Relaxed structures from a DFT study of these cases:
- bis(ethylcyclopentadienyl)ruthenium adsorbed on a full inhibitor layer of butanal (bound by butanal → C4H7O* + ½ H2; 6.1 per nm²) on bare Co(0001)
- the reaction Ru(EtCp)2 → C14H17Ru* + H* (by C-H scission; Ru(EtCp)2 = bis(ethylcyclopentadienyl)ruthenium) at a full inhibitor layer of butanal (bound by butanal → C4H7O* + ½ H2; 6.1 per nm²) on bare Co(0001)
- the reaction Ru(EtCp)2 → Ru(EtCp)* + EtCp* (Ru(EtCp)2 = bis(ethylcyclopentadienyl)ruthenium) at a full inhibitor layer of butanal (bound by butanal → C4H7O* + ½ H2; 6.1 per nm²) on bare Co(0001)
- the reaction [C4H7O]* + Ru(EtCp)2 → EtCp* + [C4H7O]Ru(EtCp)* (Ru(EtCp)2 = bis(ethylcyclopentadienyl)ruthenium) at a full inhibitor layer of butanal (bound by butanal → C4H7O* + ½ H2; 6.1 per nm²) on bare Co(0001)
- bis(ethylcyclopentadienyl)ruthenium adsorbed on a full inhibitor layer of butanal (bound by butanal → C4H7O* + ½ H2; 6.1 per nm²), less one molecule per cell, on bare Co(0001)
- the reaction Ru(EtCp)2 → C14H17Ru* + H* (by C-H scission; Ru(EtCp)2 = bis(ethylcyclopentadienyl)ruthenium) at a full inhibitor layer of butanal (bound by butanal → C4H7O* + ½ H2; 6.1 per nm²), less one molecule per cell, on bare Co(0001)
- the reaction [C4H7O]* + Ru(EtCp)2 → EtCp* + [C4H7O]Ru(EtCp)* (Ru(EtCp)2 = bis(ethylcyclopentadienyl)ruthenium) at a full inhibitor layer of butanal (bound by butanal → C4H7O* + ½ H2; 6.1 per nm²), less one molecule per cell, on bare Co(0001)
- the reaction Ru(EtCp)2 → Ru(EtCp)* + EtCp* (Ru(EtCp)2 = bis(ethylcyclopentadienyl)ruthenium) at a full inhibitor layer of butanal (bound by butanal → C4H7O* + ½ H2; 6.1 per nm²), less one molecule per cell, on bare Co(0001)

They can include metastable forms and reference structures, such as a clean host or a free molecule. Learned potentials proposed many of the starting structures, and made any amorphous part.

A slab (C50Co112H81O9Ru, net moment 197.9 μB), relaxed in r2SCAN+rVV10 with the first 56 atoms held:
253
Lattice="13.0347 0 0 -6.5174 11.2884 0 0 0 32.5" pbc="T T F"
Co 3.724 0.537 6
Co 10.242 0.537 6
Co -0.466 1.344 6
Co 6.052 1.344 6
Co 1.862 2.15 6
Co 8.38 2.15 6
Co 4.19 2.957 6
Co 10.707 2.957 6
Co 0 3.763 6
Co 6.517 3.763 6
Co 2.328 4.569 6
Co 8.845 4.569 6
Co -1.862 5.375 6
Co 4.655 5.375 6
Co 0.465 6.182 6
Co 6.983 6.182 6
Co -3.724 6.988 6
Co 2.793 6.988 6
Co -1.397 7.794 6
Co 5.121 7.794 6
Co 0.931 8.601 6
Co 7.448 8.601 6
Co -3.259 9.407 6
Co 3.259 9.407 6
Co -0.931 10.213 6
Co 5.586 10.213 6
Co -5.121 11.02 6
Co 1.397 11.02 6
Co 5.121 0.269 8.001
Co 11.638 0.269 8.001
Co 0.931 1.075 8.001
Co 7.448 1.075 8.001
Co 3.259 1.881 8.001
Co 9.776 1.881 8.001
Co -0.931 2.688 8.001
Co 5.586 2.688 8.001
Co 1.397 3.494 8.001
Co 7.914 3.494 8.001
Co 3.724 4.3 8.001
Co 10.242 4.3 8.001
Co -0.465 5.107 8.001
Co 6.052 5.107 8.001
Co 1.862 5.913 8.001
Co 8.38 5.913 8.001
Co -2.328 6.719 8.001
Co 4.19 6.719 8.001
Co 0 7.526 8.001
Co 6.517 7.526 8.001
Co -4.19 8.332 8.001
Co 2.328 8.332 8.001
Co -1.862 9.138 8.001
Co 4.655 9.138 8.001
Co 0.466 9.945 8.001
Co 6.983 9.945 8.001
Co -3.724 10.751 8.001
Co 2.793 10.751 8.001
Co 10.25 0.522 10.039
Co 6.035 1.339 10.02
Co 1.88 2.163 10.05
Co 8.388 2.164 10.027
Co 4.654 5.364 10.029
Co -1.396 7.793 10.009
Co -3.243 9.391 10.043
Co 5.579 10.212 10.007
Co -5.103 11.019 10.019
Co 3.733 0.541 10.066
Co -0.469 1.334 10.056
Co 4.201 2.964 10.084
Co 10.718 2.961 10.051
Co 0.014 3.754 10.059
Co 6.516 3.767 10.068
Co 2.34 4.592 10.125
Co 8.867 4.582 10.055
Co -1.838 5.382 10.075
Co 0.485 6.193 10.097
Co 6.991 6.183 10.068
Co -3.708 6.998 10.091
Co 2.802 6.985 10.065
Co 5.136 7.796 10.065
Co 0.944 8.611 10.06
Co 7.45 8.599 10.071
Co 3.266 9.419 10.086
Co -0.915 10.21 10.079
Co 1.399 11.024 10.078
Co 0.929 1.064 11.913
Co 7.451 1.114 11.947
Co 9.774 1.859 11.927
Co 7.92 3.496 11.95
Co -3.727 10.732 11.935
Co 11.628 0.221 12.011
Co -0.932 2.644 12.037
Co 5.631 2.651 12.028
Co 1.403 3.467 12.028
Co 10.339 4.248 12.049
Co -0.429 5.057 12.031
Co 6.035 5.093 12.03
Co 8.377 5.911 12.014
Co 4.267 6.664 12.008
Co -0.05 7.563 11.991
Co -4.219 8.333 12.029
Co 2.326 8.331 11.988
Co -1.877 9.104 12.001
Co 4.668 9.099 12.036
Co 6.966 9.983 11.953
Co 5.129 0.245 12.063
Co 3.323 1.836 12.054
Co 3.731 4.241 12.086
Co -2.327 6.669 12.066
Co 6.54 7.494 12.056
Co 0.481 9.934 12.056
Co 2.786 10.751 12.07
Co 1.848 5.89 12.154
C 8.191 0.574 13.585
C 2.84 3.582 13.634
O 9.137 4.77 13.637
C -3.193 5.889 13.565
C 3.9 8.353 13.567
C 7.531 9.429 13.627
O 2.215 2.42 13.68
C 0.28 6.986 13.716
O 3.15 7.275 13.656
C -1.029 1.972 13.777
C 6.167 4.448 13.778
O 0.484 5.717 13.834
O 7.547 8.145 13.794
O 1.556 10.579 13.787
C -1.748 10.849 13.769
O 11.747 0.757 13.991
O 6.098 3.2 13.967
O -2.095 9.646 13.957
H 9.231 2.238 14.421
H -4.645 11.147 14.541
H -0.202 3.701 14.712
H 6.939 6.191 14.716
H -2.497 7.548 14.699
H 0.911 8.736 14.706
H 4.715 9.974 14.677
H 5.538 1.278 14.78
C 8.561 1.438 14.767
H 3.465 5.217 14.848
C -5.253 10.284 14.844
C -3.038 6.617 14.871
C 4.136 9.07 14.87
C 4.926 0.407 15.008
H 7.638 1.976 15.024
C -0.814 2.842 14.99
C 2.916 4.282 14.965
C 6.375 5.303 15.002
C 0.392 7.811 14.968
H 6.806 10.728 15.089
H 3.921 0.805 15.212
H -1.807 3.254 15.217
H 1.884 4.572 15.201
H 8.981 6.911 15.161
H -0.624 8.145 15.211
H 3.142 9.4 15.197
H 5.379 5.675 15.269
H 5.772 7.907 15.629
H 10.095 0.302 15.746
H -1.404 5.488 15.706
H 4.472 3.081 15.841
H -3.678 9.177 15.778
H 0.73 1.702 15.932
H 7.99 4.217 15.887
H 2.038 6.771 15.852
C 9.133 0.748 16
C -2.398 5.827 16.008
C 4.797 8.253 15.977
H -0.087 10.51 15.963
C 3.482 3.45 16.115
C -4.649 9.588 16.059
C -0.24 2.126 16.207
C 7.018 4.608 16.197
H 10.043 4.93 16.211
C 1.065 7.152 16.166
H 4.196 7.363 16.191
C -1.055 10.946 16.224
H 2.847 2.572 16.27
H 7.756 8.742 16.348
H 1.954 11.218 16.3
H 12.152 1.285 16.483
H 6.418 3.746 16.499
H 0.486 6.283 16.496
H -1.715 10.108 16.468
H 9.949 2.559 16.879
H 2.61 0.134 16.952
H 1.801 9.017 16.981
H 5.532 9.998 17.027
H 0.547 3.932 17.095
H 7.735 6.459 17.069
H -1.652 7.549 17.084
H 6.249 1.434 17.181
C 9.306 1.721 17.161
C 4.966 9.088 17.24
C -4.488 10.54 17.236
H 4.178 5.158 17.254
C -2.301 6.687 17.259
C 1.245 8.136 17.314
C 5.615 0.578 17.427
C -0.078 3.081 17.379
C 3.563 4.266 17.399
C 7.186 5.563 17.371
H 8.349 2.138 17.481
H -3.282 7.075 17.545
H 3.999 9.391 17.649
H -5.453 10.892 17.608
H -1.042 3.48 17.705
H 2.576 4.599 17.728
H 0.287 8.482 17.709
H 4.649 0.97 17.753
H 6.219 5.893 17.759
H 9.764 1.23 18.023
H 5.504 8.536 18.015
H -1.897 6.14 18.112
H 1.795 7.689 18.146
H -3.964 10.057 18.065
H 0.392 2.6 18.24
H 4.007 3.686 18.211
H 7.735 5.097 18.193
H 6.067 0.059 18.275
H 0.306 5.751 18.694
H -1.643 8.861 19.003
C 0.321 5.672 19.769
H -3.756 7.333 19.826
C -1.447 8.844 20.065
H -1.639 4.688 20.242
H 0.571 9.806 20.233
H 2.301 6.568 20.314
H -4.616 9.666 20.297
C -0.708 5.114 20.589
C 1.376 6.107 20.626
C -0.28 9.349 20.715
C -3.703 7.766 20.829
H 7.259 8.43 20.798
C -4.782 8.84 20.99
Ru -0.444 7.21 21.11
C -2.33 8.311 21.058
H -3.891 6.949 21.532
C -0.297 5.2 21.959
C 0.996 5.817 21.972
H -4.773 9.25 22.001
C -0.437 9.139 22.12
C -1.7 8.505 22.329
H -2.127 4.775 22.934
H 1.585 6.03 22.851
H 0.271 9.415 22.886
C -1.057 4.663 23.131
H -0.873 3.583 23.202
H -2.121 8.222 23.283
H -0.829 6.402 24.397
C -0.698 5.32 24.457
H 0.34 5.124 24.729
H -1.327 4.939 25.264

A slab (C50Co112H81O9Ru, net moment 197.3 μB), relaxed in r2SCAN+rVV10 with the first 56 atoms held:
253
Lattice="13.0347 0 0 -6.5174 11.2884 0 0 0 32.5" pbc="T T F"
Co 3.724 0.537 6
Co 10.242 0.537 6
Co -0.466 1.344 6
Co 6.052 1.344 6
Co 1.862 2.15 6
Co 8.38 2.15 6
Co 4.19 2.957 6
Co 10.707 2.957 6
Co 0 3.763 6
Co 6.517 3.763 6
Co 2.328 4.569 6
Co 8.845 4.569 6
Co -1.862 5.375 6
Co 4.655 5.375 6
Co 0.465 6.182 6
Co 6.983 6.182 6
Co -3.724 6.988 6
Co 2.793 6.988 6
Co -1.397 7.794 6
Co 5.121 7.794 6
Co 0.931 8.601 6
Co 7.448 8.601 6
Co -3.259 9.407 6
Co 3.259 9.407 6
Co -0.931 10.213 6
Co 5.586 10.213 6
Co -5.121 11.02 6
Co 1.397 11.02 6
Co 5.121 0.269 8.001
Co 11.638 0.269 8.001
Co 0.931 1.075 8.001
Co 7.448 1.075 8.001
Co 3.259 1.881 8.001
Co 9.776 1.881 8.001
Co -0.931 2.688 8.001
Co 5.586 2.688 8.001
Co 1.397 3.494 8.001
Co 7.914 3.494 8.001
Co 3.724 4.3 8.001
Co 10.242 4.3 8.001
Co -0.465 5.107 8.001
Co 6.052 5.107 8.001
Co 1.862 5.913 8.001
Co 8.38 5.913 8.001
Co -2.328 6.719 8.001
Co 4.19 6.719 8.001
Co 0 7.526 8.001
Co 6.517 7.526 8.001
Co -4.19 8.332 8.001
Co 2.328 8.332 8.001
Co -1.862 9.138 8.001
Co 4.655 9.138 8.001
Co 0.466 9.945 8.001
Co 6.983 9.945 8.001
Co -3.724 10.751 8.001
Co 2.793 10.751 8.001
Co 6.048 1.332 10.033
Co 8.384 2.168 10.047
Co 4.65 5.371 10.005
Co 2.805 6.978 10.022
Co -1.402 7.795 10.009
Co 0.938 8.614 10.048
Co -3.235 9.392 10.049
Co 5.573 10.207 10.022
Co -5.108 11.023 10.027
Co 3.731 0.536 10.064
Co 10.25 0.523 10.061
Co -0.477 1.334 10.068
Co 1.881 2.159 10.053
Co 4.206 2.956 10.08
Co 10.712 2.966 10.055
Co 0.008 3.75 10.063
Co 6.521 3.766 10.071
Co 2.343 4.574 10.085
Co 8.859 4.579 10.077
Co -1.848 5.377 10.072
Co 0.47 6.18 10.062
Co 7.001 6.187 10.061
Co -3.718 7.001 10.096
Co 5.137 7.791 10.079
Co 7.456 8.603 10.084
Co 3.277 9.416 10.079
Co -0.916 10.213 10.089
Co 1.407 11.019 10.076
Co 0.928 1.072 11.923
Co 9.774 1.869 11.94
Co 2.344 8.305 11.913
Co -3.721 10.737 11.937
Co 7.464 1.08 11.962
Co 5.639 2.638 12.038
Co -0.957 2.665 12.041
Co 1.384 3.484 12.008
Co 7.897 3.458 12.02
Co -0.437 5.051 12.035
Co 6.012 5.146 11.975
Co 1.863 5.904 12.022
Co 8.389 5.904 12.025
Co -2.305 6.708 12.028
Co 4.179 6.667 11.986
Co -0.013 7.539 11.968
Co -1.846 9.108 12.034
Co 6.973 9.989 11.959
Co 5.134 0.248 12.06
Co 11.644 0.228 12.05
Co 3.344 1.845 12.067
Co 3.727 4.246 12.055
Co 10.287 4.287 12.073
Co 6.546 7.513 12.06
Co -4.178 8.334 12.073
Co 4.671 9.097 12.085
Co 0.493 9.918 12.053
Co 2.824 10.723 12.102
C 8.214 0.502 13.593
C 3.028 3.362 13.593
C -2.83 5.941 13.645
C 0.654 6.893 13.585
C -5.36 9.411 13.585
O 2.082 2.447 13.652
C 6.428 4.592 13.685
O 9.273 5.032 13.743
O 0.678 5.592 13.722
C -1.075 2.072 13.816
O 6.657 3.321 13.76
O 7.63 8.12 13.779
C 4.363 8.332 13.777
O 1.566 10.5 13.771
C -1.602 10.886 13.8
O 11.825 0.835 14.021
O 4.021 7.128 13.96
O -1.783 9.661 14.029
H 9.166 2.186 14.497
H -4.375 11.087 14.454
H 1.688 8.452 14.587
H 5.582 1.397 14.727
C 8.552 1.33 14.809
H -0.308 3.791 14.809
H 3.673 4.945 14.846
H 7.203 6.182 14.83
H -2.004 7.491 14.829
C 0.935 7.696 14.822
H 5.117 10.043 14.813
C -5.042 10.276 14.779
C 3.526 3.864 14.926
C -2.236 6.429 14.943
C 4.988 0.521 14.997
C -0.98 2.96 15.039
C 6.497 5.359 14.974
H 0.032 8.29 15.022
C 4.496 9.173 15.019
H -5.977 10.802 15.028
H 3.964 0.9 15.133
H 7.606 1.8 15.109
H 4.525 3.437 15.067
H 11.058 3.415 15.15
H -1.271 5.921 15.051
H 5.53 5.859 15.092
H 3.486 9.572 15.176
H 10.19 0.322 15.745
H -3.511 9.133 15.741
H 2.321 6.431 15.837
H 1.644 3.923 15.93
C 9.175 0.621 16.004
H 8.973 6.652 16.036
C 1.357 6.9 16.046
C -4.481 9.566 16.002
C 2.643 3.527 16.117
H 7.859 4.126 16.083
H 5.946 7.989 16.067
H -0.014 10.799 16.137
H 0.431 1.827 16.185
H 2.533 2.441 16.195
C 6.855 4.54 16.207
H 0.65 6.085 16.23
C -3.084 6.19 16.183
H 2.103 10.991 16.221
C -0.567 2.251 16.325
H 6.185 3.679 16.28
H 9.773 5.119 16.311
C 4.963 8.424 16.263
H 7.902 8.733 16.277
C -1.029 11.178 16.293
H 11.803 1.406 16.512
H 4.291 7.584 16.462
H -1.644 10.309 16.543
H 2.767 0.11 16.904
H 9.665 2.477 17.012
H 2.081 8.666 17.078
C 9.192 1.517 17.235
H 6.091 1.768 17.187
C -4.341 10.521 17.177
H -2.249 7.835 17.329
C 1.443 7.798 17.268
H 5.654 10.217 17.266
C 5.462 0.908 17.425
H 0.088 4.046 17.371
C 3.199 4.086 17.419
H 3.302 5.173 17.371
C -2.417 6.758 17.428
C -0.577 3.192 17.524
C 6.764 5.358 17.489
H 7.423 6.229 17.458
H 0.451 8.172 17.534
C 5.028 9.344 17.474
H -5.315 10.879 17.519
H 4.449 1.289 17.582
H 8.181 1.727 17.588
H 4.187 3.674 17.638
H 5.747 5.724 17.649
H -1.444 6.289 17.603
H -1.579 3.59 17.705
H 4.037 9.714 17.747
H -3.847 10.039 18.023
H 9.747 1.057 18.057
H 1.846 7.275 18.138
H 2.545 3.85 18.262
H -3.03 6.594 18.318
H 5.446 8.833 18.344
H 5.804 0.488 18.373
H -0.255 2.68 18.434
H 7.045 4.761 18.361
H 0.36 9.85 18.951
H 3.634 0.159 19.573
H -3.116 8.667 19.635
H -0.791 7.498 19.864
H 7.578 7.916 20.01
H -5.409 9.682 19.954
C 0.571 9.919 20.008
H 7.789 0.748 20.241
H 0.814 6.907 20.224
C -5.081 8.807 20.519
C -3.555 8.773 20.631
C -2.752 11.253 20.627
C -0.031 7.461 20.651
C 1.055 11.078 20.69
C 0.41 8.859 20.958
H -3.247 7.889 21.196
C -3 10 21.279
H 4.495 1.932 21.412
H 7.491 8.857 21.506
Ru -0.894 10.527 21.498
C 4.22 0.905 21.601
H -0.959 5.728 21.561
C -0.563 6.7 21.858
C 1.197 10.744 22.071
C 0.801 9.381 22.236
H -1.359 7.263 22.35
H 0.224 6.524 22.594
C -2.698 10.184 22.667
H 8.053 0.117 22.854
C 4.254 0.243 22.866
H 0.785 8.84 23.17
H -2.778 9.424 23.431
H 4.561 0.68 23.804

A slab (C46Co112H74O8Ru, net moment 198.4 μB), relaxed in r2SCAN+rVV10 with the first 56 atoms held:
241
Lattice="13.0347 0 0 -6.5174 11.2884 0 0 0 30" pbc="T T F"
Co 3.724 0.537 6
Co 10.242 0.537 6
Co -0.466 1.344 6
Co 6.052 1.344 6
Co 1.862 2.15 6
Co 8.38 2.15 6
Co 4.19 2.957 6
Co 10.707 2.957 6
Co 0 3.763 6
Co 6.517 3.763 6
Co 2.328 4.569 6
Co 8.845 4.569 6
Co -1.862 5.375 6
Co 4.655 5.375 6
Co 0.465 6.182 6
Co 6.983 6.182 6
Co -3.724 6.988 6
Co 2.793 6.988 6
Co -1.397 7.794 6
Co 5.121 7.794 6
Co 0.931 8.601 6
Co 7.448 8.601 6
Co -3.259 9.407 6
Co 3.259 9.407 6
Co -0.931 10.213 6
Co 5.586 10.213 6
Co -5.121 11.02 6
Co 1.397 11.02 6
Co 5.121 0.269 8.001
Co 11.638 0.269 8.001
Co 0.931 1.075 8.001
Co 7.448 1.075 8.001
Co 3.259 1.881 8.001
Co 9.776 1.881 8.001
Co -0.931 2.688 8.001
Co 5.586 2.688 8.001
Co 1.397 3.494 8.001
Co 7.914 3.494 8.001
Co 3.724 4.3 8.001
Co 10.242 4.3 8.001
Co -0.465 5.107 8.001
Co 6.052 5.107 8.001
Co 1.862 5.913 8.001
Co 8.38 5.913 8.001
Co -2.328 6.719 8.001
Co 4.19 6.719 8.001
Co 0 7.526 8.001
Co 6.517 7.526 8.001
Co -4.19 8.332 8.001
Co 2.328 8.332 8.001
Co -1.862 9.138 8.001
Co 4.655 9.138 8.001
Co 0.466 9.945 8.001
Co 6.983 9.945 8.001
Co -3.724 10.751 8.001
Co 2.793 10.751 8.001
Co 3.732 0.546 10.045
Co 10.245 0.522 10.03
Co 6.054 1.353 10.036
Co 4.647 5.379 10.048
Co 6.989 6.187 10.028
Co -3.254 9.408 10.031
Co -0.906 10.208 10.027
Co 5.571 10.209 9.991
Co -5.11 11.032 10.022
Co -0.462 1.339 10.077
Co 1.885 2.162 10.059
Co 8.379 2.188 10.068
Co 4.218 2.978 10.08
Co 10.731 2.968 10.056
Co 0.001 3.764 10.05
Co 6.542 3.773 10.111
Co 2.343 4.57 10.068
Co 8.843 4.575 10.107
Co -1.855 5.371 10.056
Co 0.455 6.19 10.064
Co -3.718 7.01 10.077
Co 2.809 6.998 10.062
Co -1.391 7.78 10.052
Co 5.144 7.802 10.081
Co 0.942 8.595 10.07
Co 7.462 8.601 10.082
Co 3.264 9.412 10.103
Co 1.403 11.026 10.079
Co 5.142 0.236 11.929
Co 9.784 1.86 11.903
Co 1.844 5.914 11.926
Co -1.86 9.131 11.94
Co 6.954 10.011 11.933
Co -3.71 10.724 11.938
Co 11.612 0.231 12.004
Co 0.954 1.081 11.962
Co 7.445 1.089 11.984
Co 3.361 1.82 12.027
Co 5.627 2.641 12.049
Co 1.394 3.512 12.011
Co 10.288 4.262 12.044
Co -0.453 5.059 12.035
Co 6.043 5.144 12.007
Co 8.401 5.945 12.001
Co -2.333 6.722 11.983
Co 4.259 6.687 12.05
Co 2.346 8.312 12.031
Co 0.443 9.876 12.034
Co -0.925 2.649 12.063
Co 3.717 4.253 12.094
Co -0.026 7.523 12.056
Co 6.558 7.511 12.064
Co -4.191 8.37 12.086
Co 4.68 9.115 12.058
Co 2.774 10.748 12.075
Co 7.939 3.451 12.254
C 8.073 0.405 13.613
O 2.145 2.26 13.565
C 2.758 3.449 13.55
C 9.338 5.416 13.581
C 3.925 8.452 13.638
C -5.446 9.485 13.588
C 6.245 4.487 13.722
O 3.203 7.358 13.711
O 1.467 10.388 13.705
C -1.026 1.913 13.799
O 9.236 4.125 13.796
C 0.108 6.86 13.796
O 7.588 8.195 13.782
O 6.464 3.227 13.856
O 11.551 0.748 13.966
O 0.009 5.61 13.971
H -2.609 7.068 14.392
H 1.544 0.074 14.494
H -2.626 9.372 14.512
H 8.67 2.13 14.744
H 3.327 5.059 14.823
C -3.265 6.262 14.758
H 6.725 6.26 14.755
H 0.885 8.595 14.765
H 4.639 10.103 14.794
C -5.25 10.352 14.809
C 8.494 1.065 14.896
H -0.51 3.679 14.891
C 2.803 4.104 14.9
C 6.231 5.312 14.98
C 0.32 7.702 15.033
C 4.11 9.165 14.955
C -0.544 2.603 15.051
H 1.761 4.355 15.143
H 8.867 6.805 15.071
H 9.448 0.606 15.185
H 0.502 2.28 15.153
H 5.186 5.587 15.162
H 6.777 10.442 15.239
H -2.572 11.002 15.171
H -0.679 8.074 15.303
H 3.097 9.42 15.298
C -2.819 9.963 15.415
H -1.66 5.155 15.641
H 4.414 2.948 15.742
H 5.806 8.047 15.666
H 6.556 1.388 15.773
H 7.83 4.276 15.949
C -2.631 5.549 15.945
H 1.956 6.632 15.891
C -4.268 9.839 15.859
C 7.477 0.852 16.023
C 3.389 3.232 16.008
C 4.815 8.333 16.027
H 2.821 2.298 16.072
H -4.507 8.801 16.113
H 0.702 11.078 16.078
H 10.69 2.586 16.228
C 6.842 4.658 16.213
H 9.794 4.687 16.225
C 0.969 6.977 16.208
H 4.256 7.407 16.197
H -2.135 9.636 16.199
C 11.723 2.237 16.317
H 11.674 1.148 16.413
H 6.255 3.785 16.511
H 0.392 6.084 16.465
H -4.414 10.426 16.77
H -1.877 7.358 16.889
C -2.467 6.476 17.144
H 7.466 6.553 17.061
H 1.638 8.803 17.172
H 5.531 10.022 17.189
H 8.326 2.385 17.304
C 3.354 3.966 17.342
H 3.924 4.898 17.291
C 4.947 9.108 17.332
C 8.041 1.331 17.356
C 6.939 5.645 17.367
C 1.107 7.88 17.426
C -0.654 2.842 17.55
H -0.581 3.929 17.465
H -3.434 6.832 17.508
H 8.939 0.763 17.62
H 2.326 4.227 17.611
H 0.362 2.454 17.675
H 5.947 5.951 17.712
H 3.969 9.401 17.721
H 5.007 1.465 17.756
H 0.129 8.162 17.824
H -1.965 5.969 17.972
H 5.448 8.511 18.098
C 4.567 0.604 18.236
H 7.323 1.22 18.172
H 3.772 3.366 18.153
H 7.47 5.218 18.22
H 1.663 7.386 18.227
H -0.289 10.396 18.191
H -1.215 2.614 18.459
C -1.304 10.641 18.461
C 3.232 0.501 18.728
H 2.481 1.277 18.698
H -5.4 9.665 18.877
C -2.247 9.763 19.074
C -3.48 10.469 19.248
H 5.796 3.316 19.413
H -2.062 8.738 19.357
C -4.777 9.916 19.746
H 5.542 4.943 20.056
H -4.196 7.849 20.07
C 5.795 3.917 20.325
H -5.314 10.703 20.284
Ru 4.623 0.192 20.385
C -4.634 8.681 20.625
H 6.812 3.922 20.722
H 3.782 3.496 20.976
H 7.428 8.353 20.996
H 7.137 1.516 21.094
C 4.805 3.365 21.341
C 6.216 1.162 21.53
H -3.99 8.889 21.482
C 5.012 1.922 21.679
H 0.199 10.341 22.091
C -0.523 11.142 22.056
C 4.05 1.067 22.306
H 4.874 3.953 22.265
C -1.864 11.086 22.54
H 3.042 1.351 22.571
H -2.331 10.237 23.014
